Relaxed structures: In0.75Al0.1875Ga0.0625As/In0.25Al0.75As0.3125Sb0.6875 on In0.875Al0.125As(001)

Each layer is strained to the substrate's lattice, and an alloy is one quasirandom cell.

Bulk In0.25Al0.75As0.3125Sb0.6875, strained in its (001) plane (12 Al, 5 As, 4 In and 11 Sb atoms), relaxed in r2SCAN+rVV10:
32
Lattice="8.5334 0 0 0 8.5334 0 0 0 12.325" pbc="T T T"
Al 4.207 4.282 0.549
Al 0.062 4.405 0.617
Al 4.299 8.512 0.651
In 8.482 8.433 0.751
Sb 6.388 4.283 2.06
As 6.265 8.514 2.13
Sb 2.152 4.296 2.243
Sb 2.236 8.518 2.326
In 6.383 2.046 3.75
Al 2.142 2.155 3.831
Al 2.152 6.388 3.844
In 6.36 6.482 3.779
Sb 0.07 2.094 5.469
Sb 4.193 2.104 5.49
Sb 0.077 6.436 5.451
Sb 4.173 6.428 5.476
Al 0.035 4.274 6.984
Al 4.246 4.287 6.966
Al 0.154 8.52 7.103
Al 4.134 8.507 7.088
Sb 6.386 4.38 8.474
Sb 6.398 8.428 8.484
Sb 2.166 4.269 8.584
As 2.161 8.506 8.608
Al 2.254 2.019 10.025
In 6.285 2.142 10.083
Al 2.159 6.486 10.095
Al 6.385 6.399 10.174
As 0.025 6.361 11.437
Sb 0.105 2.189 11.53
As 4.249 6.431 11.529
As 4.149 2.094 11.617

A superlattice of the two layers (21 Al, 30 As, 1 Ga, 26 In and 18 Sb atoms), relaxed in r2SCAN:
96
Lattice="8.5334 0 0 0 8.5334 0 0 0 36.2317" pbc="T T T"
In 0.014 0.014 0.783
Al 4.237 0.033 0.803
In 4.265 4.237 0.765
In 8.526 4.257 0.76
As 2.235 0.026 2.235
As 6.287 0.019 2.176
As 2.138 4.244 2.284
As 6.387 4.255 2.271
In 6.332 6.424 3.734
In 2.189 2.127 3.828
In 6.34 2.116 3.77
In 2.192 6.408 3.753
As 8.507 2.129 5.229
As 8.523 6.411 5.159
As 4.294 2.137 5.425
As 4.27 6.402 5.368
Ga 4.286 4.292 6.719
In 8.499 4.297 6.704
Al 4.286 8.514 6.7
In 8.501 8.511 6.697
As 2.23 8.531 8.034
As 2.235 4.272 8.078
As 6.291 8.429 8.135
As 6.284 4.37 8.176
In 2.196 2.112 9.57
In 6.344 2.115 9.569
In 2.191 6.424 9.576
Al 6.341 6.422 9.575
As 8.432 6.401 10.902
As 0.003 2.137 10.999
As 4.372 6.511 11.068
As 4.271 2.027 11.163
In 4.282 4.293 12.495
In 8.518 4.297 12.482
Al 4.294 8.512 12.525
In 8.509 8.508 12.479
As 2.228 8.506 13.883
As 6.309 8.527 13.949
As 2.14 4.288 13.981
As 6.395 4.271 14.008
In 2.175 2.101 15.438
In 6.371 2.125 15.489
In 2.179 6.428 15.489
In 6.366 6.407 15.505
As 0.019 2.191 16.936
As 0.012 6.343 16.965
As 4.261 2.113 17.061
As 4.267 6.417 17.096
Al 0.031 4.257 18.275
Al 4.255 4.255 18.346
Al 4.328 0.009 18.411
In 8.494 0.01 18.42
As 6.307 0.009 19.843
Sb 6.43 4.252 19.815
Sb 2.121 4.244 19.912
Sb 2.229 0.02 20.013
In 6.39 2.034 21.489
Al 2.143 2.156 21.543
Al 2.126 6.376 21.465
In 6.401 6.493 21.457
Sb 0.1 6.436 23.124
Sb 4.164 6.427 23.087
Sb 0.08 2.09 23.171
Sb 4.19 2.102 23.183
Al 0.04 4.28 24.644
Al 4.245 4.307 24.606
Al 4.13 8.485 24.73
Al 0.163 8.512 24.767
Sb 6.383 4.386 26.105
Sb 6.398 8.419 26.116
Sb 2.171 4.274 26.219
As 2.166 8.499 26.245
Al 2.252 2.018 27.636
In 6.286 2.141 27.698
Al 2.158 6.486 27.711
Al 6.386 6.397 27.796
As 0.03 6.356 29.039
Sb 0.111 2.195 29.14
As 4.242 6.433 29.117
As 4.141 2.093 29.211
Al 4.189 4.287 30.436
Al 0.08 4.414 30.546
Al 4.289 8.506 30.546
In 8.487 8.425 30.664
Sb 6.366 4.291 31.911
As 6.254 8.503 32
Sb 2.176 4.318 32.167
Sb 2.243 8.498 32.226
In 6.35 2.059 33.57
In 6.307 6.466 33.635
Al 2.157 2.145 33.698
Al 2.184 6.4 33.793
Sb 0.037 2.123 35.227
Sb 4.204 2.043 35.333
Sb 0.024 6.414 35.261
Sb 4.206 6.494 35.433
